Relaxed surfaces of SnTe2 (P-3m1)

Miller indices refer to the conventional cell with roughly a = 4.4 Å, c = 5.6 Å. A slab's termination, or an adsorbate's site, needn't be the most stable one. Unless it was free, the lattice is the bulk crystal's, which may come from another functional.

A (01-11) slab (6 Sn and 12 Te atoms), relaxed in RPBE:
18
Lattice="4.3523 0 0 0 13.6576 0 0 0 20.7347" pbc="T T F"
Te 4.019 4.848 6.608
Te 2.509 11.676 6.608
Te 2.475 2.349 7.099
Te 4.053 9.178 7.099
Sn 0.176 0.059 7.277
Sn 2 6.888 7.277
Te 2.081 6.731 10.247
Te 0.094 13.56 10.247
Sn 2.279 2.067 10.377
Sn 4.249 8.896 10.377
Te 0.094 4.232 10.507
Te 2.081 11.061 10.507
Sn 0.176 4.075 13.476
Sn 2 10.904 13.476
Te 2.475 1.785 13.654
Te 4.053 8.614 13.654
Te 2.509 6.116 14.146
Te 4.019 12.944 14.146

A (01-11) slab with N added as an adsorbate (1 N, 12 Sn and 24 Te atoms), relaxed in RPBE with the first 20 atoms held:
37
Lattice="8.7045 0 0 0 13.6576 0 0 0 20.7347" pbc="T T F"
Te 4.019 4.848 5.358
Te 8.371 4.848 5.358
Te 2.509 11.676 5.358
Te 6.861 11.676 5.358
Te 2.475 2.349 5.849
Te 6.827 2.349 5.849
Te 4.053 9.178 5.849
Te 8.406 9.178 5.849
Sn 0.176 0.059 6.027
Sn 4.528 0.059 6.027
Sn 2 6.888 6.027
Sn 6.352 6.888 6.027
Te 2.081 6.731 8.997
Te 6.434 6.731 8.997
Te 0.094 13.56 8.997
Te 4.447 13.56 8.997
Sn 2.279 2.067 9.127
Sn 6.632 2.067 9.127
Sn 4.249 8.896 9.127
Sn 8.601 8.896 9.127
Te 6.471 11.061 9.118
Te 2.12 11.054 9.163
Te 0.07 4.244 9.353
Te 4.427 4.202 9.47
Sn 6.487 10.83 12.035
Sn 2.144 10.808 12.095
Sn 0.048 4.449 12.305
Te 4.329 8.824 12.295
Te 8.683 8.78 12.253
Te 1.869 1.433 12.399
Sn 4.32 3.772 12.474
Te 6.835 1.357 12.577
N 0.103 2.415 12.787
Te 0.012 12.746 13.019
Te 4.693 12.905 13.033
Te 6.43 5.666 13.27
Te 2.301 5.769 13.252
